Relaxed structures: P6/mmm LaGa2(0001) on P-62m CaP(10-10)

8 cells of LaGa2(0001) on 3 of CaP(10-10), with [1-100] along [1-210]; the film is strained by +2.8% and −0.1% in the plane and −1.4% along its normal. The learned potential PET-MAD placed the film on the substrate, for up to three pairs of terminations. DFT then relaxed up to 6 Å on each side of the interface, with the rest of the substrate held and the rest of the film rigid, and the same atoms of each slab alone.

The interface (72 Ca, 48 Ga, 24 La and 72 P atoms), relaxed in r2SCAN+rVV10:
216
Lattice="0 7.626 0 -17.1125 0 0 0 0 50.4" pbc="T T F"
Ca -14.26 5.466 6.641
Ca -8.556 5.466 6.641
Ca -2.852 5.466 6.641
P -16.008 7.566 6.675
P -12.521 7.575 6.674
P -10.304 7.566 6.675
P -6.817 7.575 6.674
P -4.599 7.566 6.675
P -1.113 7.575 6.674
Ca -11.408 2.434 6.917
Ca -5.704 2.434 6.917
Ca 0.001 2.434 6.917
Ca -14.261 1.046 8.809
Ca -8.556 1.046 8.809
Ca -2.852 1.046 8.809
P -15.387 3.79 8.761
P -13.134 3.786 8.758
P -9.682 3.79 8.761
P -7.43 3.786 8.758
P -3.978 3.79 8.761
P -1.726 3.786 8.758
Ca -11.411 6.144 8.878
Ca -5.707 6.144 8.878
Ca -0.003 6.144 8.878
Ca -11.408 2.622 10.871
Ca -5.704 2.622 10.871
Ca 0 2.622 10.871
P -15.965 0 11.021
P -12.556 0 11.021
P -10.261 0 11.021
P -6.852 0 11.021
P -4.557 0 11.021
P -1.147 0 11.021
Ca -14.26 5.176 11.181
Ca -8.556 5.176 11.181
Ca -2.852 5.176 11.181
Ca -14.26 1.363 13.063
Ca -8.556 1.363 13.063
Ca -2.852 1.363 13.063
P -15.965 3.813 13.223
P -12.556 3.813 13.223
P -10.261 3.813 13.223
P -6.852 3.813 13.223
P -4.557 3.813 13.223
P -1.147 3.813 13.223
Ca -11.408 6.451 13.39
Ca -5.704 6.451 13.39
Ca 0 6.451 13.39
P -15.378 0 15.424
P -13.143 0 15.424
P -9.674 0 15.424
P -7.439 0 15.424
P -3.97 0 15.424
P -1.734 0 15.424
Ca -11.408 2.349 15.424
Ca -5.704 2.349 15.424
Ca 0 2.349 15.424
Ca -14.26 4.9 15.424
Ca -8.556 4.9 15.424
Ca -2.852 4.9 15.424
Ca -11.408 6.451 17.459
Ca -5.704 6.451 17.459
Ca 0 6.451 17.459
P -15.965 3.813 17.626
P -12.556 3.813 17.626
P -10.261 3.813 17.626
P -6.852 3.813 17.626
P -4.557 3.813 17.626
P -1.147 3.813 17.626
Ca -14.26 1.363 17.785
Ca -8.556 1.363 17.785
Ca -2.852 1.363 17.785
Ca -14.26 5.176 19.668
Ca -8.556 5.176 19.668
Ca -2.852 5.176 19.668
P -15.965 0 19.827
P -12.556 0 19.827
P -10.261 0 19.827
P -6.852 0 19.827
P -4.557 0 19.827
P -1.147 0 19.827
Ca -11.408 2.638 19.994
Ca -5.704 2.638 19.994
Ca 0 2.638 19.994
Ca -14.26 1.087 22.029
Ca -8.556 1.087 22.029
Ca -2.852 1.087 22.029
P -15.378 3.813 22.029
P -13.143 3.813 22.029
P -9.674 3.813 22.029
P -7.439 3.813 22.029
P -3.97 3.813 22.029
P -1.734 3.813 22.029
Ca -11.408 6.162 22.029
Ca -5.704 6.162 22.029
Ca 0 6.162 22.029
Ca -11.408 2.638 24.063
Ca -5.704 2.638 24.063
Ca 0 2.638 24.063
P -15.965 0 24.23
P -12.556 0 24.23
P -10.261 0 24.23
P -6.852 0 24.23
P -4.557 0 24.23
P -1.147 0 24.23
Ca -14.26 5.176 24.39
Ca -8.556 5.176 24.39
Ca -2.852 5.176 24.39
Ca -14.251 1.366 26.251
Ca -8.564 1.366 26.251
Ca -2.851 1.365 26.277
P -15.963 3.819 26.416
P -12.556 3.817 26.412
P -10.259 3.817 26.411
P -6.853 3.819 26.416
P -4.553 3.817 26.423
P -1.15 3.817 26.424
Ca -17.109 6.449 26.602
Ca -11.408 6.446 26.582
Ca -5.706 6.449 26.601
P -13.105 0.007 28.606
P -9.709 0.007 28.606
Ca -17.091 2.291 28.557
Ca -11.406 2.346 28.573
Ca -5.722 2.291 28.556
Ca -14.235 4.931 28.605
Ca -8.578 4.931 28.604
Ca -2.85 4.958 28.631
P -15.34 7.623 28.607
P -7.474 7.623 28.607
P -3.976 0.012 28.662
P -1.725 0.012 28.663
P -15.95 3.749 30.69
P -6.861 3.749 30.689
P -12.538 3.877 30.744
P -10.272 3.878 30.744
P -4.625 3.874 30.694
P -1.075 3.874 30.697
Ca -16.965 6.436 30.679
Ca -11.406 6.43 30.724
Ca -5.849 6.435 30.679
Ca -14.101 1.476 30.887
Ca -8.711 1.476 30.888
Ca -2.852 1.545 30.873
Ga -15.684 3.121 33.035
Ga -7.123 3.121 33.034
Ga -13.45 4.373 33.011
Ga -9.357 4.373 33.011
Ga -4.855 4.38 33.094
Ga -0.838 4.381 33.096
Ga -15.722 0.504 33.279
Ga -7.084 0.504 33.278
Ga -11.403 0.572 33.268
Ga -13.543 6.928 33.254
Ga -9.262 6.928 33.253
Ga -11.403 3.058 33.547
Ga -4.938 6.929 33.518
Ga -0.754 6.929 33.521
Ga -2.846 0.551 33.677
Ga -2.846 3.066 33.781
La -13.606 1.806 35.249
La -9.198 1.806 35.249
La -15.643 5.596 35.187
La -7.161 5.596 35.187
La -5.111 1.857 35.293
La -0.581 1.857 35.295
La -11.402 5.68 35.262
La -2.847 5.631 35.383
Ga -15.683 0.559 37.511
Ga -11.404 0.559 37.511
Ga -7.126 0.559 37.511
Ga -2.848 0.559 37.511
Ga -15.683 3.093 37.511
Ga -11.405 3.093 37.511
Ga -7.127 3.093 37.511
Ga -2.849 3.093 37.511
Ga -13.543 4.372 37.511
Ga -9.265 4.372 37.511
Ga -4.987 4.372 37.511
Ga -0.709 4.372 37.511
Ga -13.544 6.906 37.511
Ga -9.266 6.906 37.511
Ga -4.988 6.906 37.511
Ga -0.71 6.906 37.511
La -13.537 1.826 39.617
La -9.259 1.826 39.617
La -4.981 1.826 39.617
La -0.703 1.826 39.617
La -15.676 5.639 39.617
La -11.398 5.639 39.617
La -7.12 5.639 39.617
La -2.842 5.639 39.617
Ga -15.681 0.555 41.91
Ga -11.403 0.555 41.91
Ga -7.125 0.555 41.91
Ga -2.846 0.555 41.91
Ga -15.682 3.089 41.931
Ga -11.404 3.089 41.931
Ga -7.125 3.089 41.931
Ga -2.847 3.089 41.931
Ga -13.542 4.368 41.91
Ga -9.264 4.368 41.91
Ga -4.985 4.368 41.91
Ga -0.707 4.368 41.91
Ga -13.543 6.902 41.931
Ga -9.265 6.902 41.931
Ga -4.986 6.902 41.931
Ga -0.708 6.902 41.931
La -13.544 1.825 43.793
La -9.266 1.825 43.793
La -4.988 1.825 43.793
La -0.71 1.825 43.793
La -15.683 5.638 43.793
La -11.405 5.638 43.793
La -7.127 5.638 43.793
La -2.849 5.638 43.793

The strained slab of P6/mmm LaGa2(0001) alone (48 Ga and 24 La atoms), relaxed in r2SCAN+rVV10:
72
Lattice="0 7.626 0 -17.1125 0 0 0 0 24" pbc="T T F"
Ga -15.681 0.562 6.73
Ga -11.403 0.562 6.73
Ga -7.125 0.562 6.73
Ga -2.847 0.562 6.73
Ga -15.681 3.113 6.73
Ga -11.403 3.113 6.729
Ga -7.125 3.113 6.73
Ga -2.847 3.113 6.729
Ga -13.542 4.375 6.73
Ga -9.264 4.375 6.73
Ga -4.986 4.375 6.73
Ga -0.708 4.375 6.73
Ga -13.542 6.926 6.729
Ga -9.264 6.926 6.729
Ga -4.986 6.926 6.73
Ga -0.708 6.926 6.729
La -13.541 1.838 8.592
La -9.263 1.838 8.592
La -4.985 1.838 8.592
La -0.707 1.838 8.592
La -15.681 5.651 8.592
La -11.402 5.651 8.592
La -7.124 5.651 8.592
La -2.846 5.651 8.592
Ga -15.682 0.571 10.87
Ga -11.404 0.571 10.87
Ga -7.125 0.571 10.87
Ga -2.847 0.571 10.87
Ga -15.682 3.105 10.87
Ga -11.404 3.105 10.87
Ga -7.126 3.105 10.87
Ga -2.848 3.105 10.87
Ga -13.543 4.384 10.87
Ga -9.265 4.384 10.87
Ga -4.987 4.384 10.87
Ga -0.708 4.384 10.87
Ga -13.543 6.918 10.87
Ga -9.265 6.918 10.87
Ga -4.987 6.918 10.87
Ga -0.709 6.918 10.87
La -13.536 1.837 12.976
La -9.258 1.837 12.976
La -4.98 1.837 12.976
La -0.702 1.837 12.976
La -15.675 5.65 12.976
La -11.397 5.65 12.976
La -7.119 5.65 12.976
La -2.841 5.65 12.976
Ga -15.68 0.566 15.269
Ga -11.402 0.566 15.269
Ga -7.124 0.566 15.269
Ga -2.846 0.566 15.269
Ga -15.681 3.1 15.29
Ga -11.403 3.1 15.29
Ga -7.125 3.1 15.29
Ga -2.847 3.1 15.29
Ga -13.541 4.379 15.269
Ga -9.263 4.379 15.269
Ga -4.985 4.379 15.269
Ga -0.707 4.379 15.269
Ga -13.542 6.913 15.29
Ga -9.264 6.913 15.29
Ga -4.986 6.913 15.29
Ga -0.708 6.913 15.29
La -13.543 1.836 17.152
La -9.265 1.836 17.152
La -4.987 1.836 17.152
La -0.709 1.836 17.152
La -15.682 5.649 17.152
La -11.404 5.649 17.152
La -7.126 5.649 17.152
La -2.848 5.649 17.152

The interface (72 Ca, 48 Ga, 24 La and 72 P atoms), relaxed in r2SCAN+rVV10:
216
Lattice="0 7.626 0 -17.1125 0 0 0 0 50.4" pbc="T T F"
Ca -14.26 5.466 6.675
Ca -8.556 5.466 6.675
Ca -2.852 5.466 6.675
P -16.008 7.566 6.709
P -12.521 7.575 6.708
P -10.304 7.566 6.709
P -6.817 7.575 6.708
P -4.599 7.566 6.709
P -1.113 7.575 6.708
Ca -11.408 2.434 6.951
Ca -5.704 2.434 6.951
Ca 0.001 2.434 6.951
Ca -14.261 1.046 8.843
Ca -8.556 1.046 8.843
Ca -2.852 1.046 8.843
P -15.387 3.79 8.795
P -13.134 3.786 8.792
P -9.682 3.79 8.795
P -7.43 3.786 8.792
P -3.978 3.79 8.795
P -1.726 3.786 8.792
Ca -11.411 6.144 8.912
Ca -5.707 6.144 8.912
Ca -0.003 6.144 8.912
Ca -11.408 2.622 10.905
Ca -5.704 2.622 10.905
Ca 0 2.622 10.905
P -15.965 0 11.055
P -12.556 0 11.055
P -10.261 0 11.055
P -6.852 0 11.055
P -4.557 0 11.055
P -1.147 0 11.055
Ca -14.26 5.176 11.215
Ca -8.556 5.176 11.215
Ca -2.852 5.176 11.215
Ca -14.26 1.363 13.097
Ca -8.556 1.363 13.097
Ca -2.852 1.363 13.097
P -15.965 3.813 13.257
P -12.556 3.813 13.257
P -10.261 3.813 13.257
P -6.852 3.813 13.257
P -4.557 3.813 13.257
P -1.147 3.813 13.257
Ca -11.408 6.451 13.424
Ca -5.704 6.451 13.424
Ca 0 6.451 13.424
P -15.378 0 15.458
P -13.143 0 15.458
P -9.674 0 15.458
P -7.439 0 15.458
P -3.97 0 15.458
P -1.734 0 15.458
Ca -11.408 2.349 15.458
Ca -5.704 2.349 15.458
Ca 0 2.349 15.458
Ca -14.26 4.9 15.458
Ca -8.556 4.9 15.458
Ca -2.852 4.9 15.458
Ca -11.408 6.451 17.493
Ca -5.704 6.451 17.493
Ca 0 6.451 17.493
P -15.965 3.813 17.66
P -12.556 3.813 17.66
P -10.261 3.813 17.66
P -6.852 3.813 17.66
P -4.557 3.813 17.66
P -1.147 3.813 17.66
Ca -14.26 1.363 17.819
Ca -8.556 1.363 17.819
Ca -2.852 1.363 17.819
Ca -14.26 5.176 19.702
Ca -8.556 5.176 19.702
Ca -2.852 5.176 19.702
P -15.965 0 19.861
P -12.556 0 19.861
P -10.261 0 19.861
P -6.852 0 19.861
P -4.557 0 19.861
P -1.147 0 19.861
Ca -11.408 2.638 20.028
Ca -5.704 2.638 20.028
Ca 0 2.638 20.028
Ca -14.26 1.087 22.062
Ca -8.556 1.087 22.062
Ca -2.852 1.087 22.062
P -15.378 3.813 22.062
P -13.143 3.813 22.062
P -9.674 3.813 22.062
P -7.439 3.813 22.062
P -3.97 3.813 22.062
P -1.734 3.813 22.062
Ca -11.408 6.162 22.062
Ca -5.704 6.162 22.062
Ca 0 6.162 22.062
Ca -11.408 2.638 24.097
Ca -5.704 2.638 24.097
Ca 0 2.638 24.097
P -15.965 0 24.264
P -12.556 0 24.264
P -10.261 0 24.264
P -6.852 0 24.264
P -4.557 0 24.264
P -1.147 0 24.264
Ca -14.26 5.176 24.423
Ca -8.556 5.176 24.423
Ca -2.852 5.176 24.423
Ca -8.549 1.373 26.246
Ca -2.859 1.373 26.246
Ca -14.26 1.363 26.259
P -15.961 3.778 26.54
P -12.56 3.778 26.54
P -10.259 3.78 26.514
P -6.854 3.797 26.456
P -4.554 3.797 26.456
P -1.149 3.78 26.514
Ca -11.396 6.406 26.565
Ca -5.704 6.416 26.565
Ca -0.012 6.406 26.565
P -15.383 7.537 28.51
P -13.138 7.537 28.51
P -9.641 7.613 28.521
P -7.41 7.577 28.533
P -3.999 7.577 28.533
P -1.767 7.613 28.521
Ca -5.704 2.34 28.643
Ca -8.514 4.885 28.675
Ca -2.895 4.885 28.676
Ca -11.372 2.344 28.778
Ca -0.036 2.344 28.779
Ca -14.26 4.828 28.824
Ca -11.318 6.417 30.453
Ca -0.09 6.418 30.453
Ca -5.704 6.478 30.64
Ca -14.26 1.268 30.653
Ca -8.446 1.383 30.743
Ca -2.962 1.384 30.743
P -6.837 3.807 30.892
P -4.572 3.807 30.891
P -10.185 3.831 31.093
P -1.223 3.832 31.094
P -15.998 3.678 31.201
P -12.522 3.678 31.201
La -5.705 2.065 33.2
La -8.189 5.41 33.179
La -3.221 5.41 33.18
La -10.446 1.898 33.411
La -0.965 1.898 33.412
La -16.291 5.538 33.555
La -12.233 5.539 33.555
La -14.262 2.058 33.654
Ga -5.705 6.862 34.844
Ga -7.89 3.043 35.253
Ga -3.521 3.043 35.253
Ga -7.836 0.506 35.432
Ga -3.575 0.506 35.434
Ga -10.021 6.921 35.382
Ga -1.39 6.92 35.382
Ga -5.706 4.384 35.47
Ga -10.002 4.362 35.591
Ga -1.41 4.361 35.592
Ga -14.262 6.971 35.593
Ga -16.383 0.554 35.743
Ga -12.141 0.555 35.741
Ga -16.375 3.112 35.71
Ga -12.15 3.112 35.709
Ga -14.262 4.448 35.696
La -5.706 1.829 37.621
La -7.816 5.652 37.646
La -3.592 5.651 37.646
La -9.925 1.825 37.732
La -1.486 1.824 37.731
La -14.261 1.83 37.846
La -16.427 5.66 37.805
La -12.095 5.66 37.805
Ga -16.406 0.567 39.904
Ga -12.128 0.567 39.904
Ga -7.85 0.567 39.904
Ga -3.572 0.567 39.904
Ga -16.407 3.101 39.904
Ga -12.128 3.101 39.904
Ga -7.85 3.101 39.904
Ga -3.572 3.101 39.904
Ga -14.267 4.38 39.904
Ga -9.989 4.38 39.904
Ga -5.711 4.38 39.904
Ga -1.433 4.38 39.904
Ga -14.267 6.914 39.904
Ga -9.989 6.914 39.904
Ga -5.711 6.914 39.904
Ga -1.433 6.914 39.904
La -14.262 1.834 42.064
La -9.984 1.834 42.064
La -5.706 1.834 42.064
La -1.427 1.834 42.064
La -16.401 5.647 42.064
La -12.123 5.647 42.064
La -7.845 5.647 42.064
La -3.566 5.647 42.064
Ga -16.406 0.559 43.894
Ga -12.127 0.559 43.894
Ga -7.849 0.559 43.894
Ga -3.571 0.559 43.894
Ga -16.406 3.092 43.896
Ga -12.127 3.092 43.896
Ga -7.849 3.092 43.896
Ga -3.571 3.092 43.896
Ga -14.267 4.372 43.894
Ga -9.988 4.372 43.894
Ga -5.71 4.372 43.894
Ga -1.432 4.372 43.894
Ga -14.267 6.905 43.896
Ga -9.988 6.905 43.896
Ga -5.71 6.905 43.896
Ga -1.432 6.905 43.896

The strained slab of P6/mmm LaGa2(0001) alone (48 Ga and 24 La atoms), relaxed in r2SCAN+rVV10:
72
Lattice="0 7.626 0 -17.1125 0 0 0 0 24" pbc="T T F"
La -14.266 1.814 6.786
La -9.987 1.815 6.786
La -5.71 1.814 6.786
La -1.432 1.814 6.786
La -16.405 5.63 6.786
La -12.125 5.63 6.786
La -7.85 5.63 6.786
La -3.57 5.631 6.786
Ga -7.848 0.554 8.749
Ga -3.57 0.553 8.748
Ga -16.404 3.087 8.693
Ga -12.126 3.087 8.694
Ga -7.848 3.088 8.695
Ga -3.57 3.088 8.693
Ga -14.265 6.899 8.694
Ga -9.987 6.9 8.697
Ga -5.71 6.899 8.695
Ga -1.431 6.9 8.695
Ga -16.404 0.553 8.751
Ga -12.127 0.553 8.75
Ga -14.265 4.366 8.751
Ga -9.988 4.366 8.752
Ga -5.71 4.366 8.751
Ga -1.431 4.366 8.751
La -14.265 1.83 10.995
La -9.987 1.83 10.996
La -5.709 1.831 10.995
La -1.431 1.83 10.995
La -16.404 5.644 10.995
La -12.126 5.644 10.996
La -7.848 5.643 10.996
La -3.57 5.644 10.995
Ga -16.406 3.095 13.15
Ga -12.127 3.095 13.15
Ga -7.849 3.095 13.15
Ga -3.571 3.095 13.15
Ga -14.267 6.908 13.15
Ga -9.988 6.908 13.15
Ga -5.71 6.908 13.15
Ga -1.432 6.908 13.15
Ga -16.405 0.561 13.15
Ga -12.127 0.561 13.15
Ga -7.849 0.561 13.15
Ga -3.571 0.561 13.15
Ga -14.266 4.374 13.15
Ga -9.988 4.374 13.15
Ga -5.71 4.374 13.15
Ga -1.432 4.374 13.15
La -14.261 1.828 15.31
La -9.983 1.828 15.31
La -5.705 1.828 15.31
La -1.427 1.828 15.31
La -16.4 5.641 15.31
La -12.122 5.641 15.31
La -7.844 5.641 15.31
La -3.566 5.641 15.31
Ga -16.405 0.553 17.14
Ga -12.127 0.553 17.14
Ga -7.848 0.553 17.14
Ga -3.57 0.553 17.14
Ga -16.405 3.086 17.143
Ga -12.127 3.086 17.143
Ga -7.848 3.086 17.143
Ga -3.57 3.086 17.143
Ga -14.266 4.366 17.14
Ga -9.988 4.366 17.14
Ga -5.709 4.366 17.14
Ga -1.431 4.366 17.14
Ga -14.266 6.899 17.143
Ga -9.988 6.899 17.143
Ga -5.709 6.899 17.143
Ga -1.431 6.899 17.143
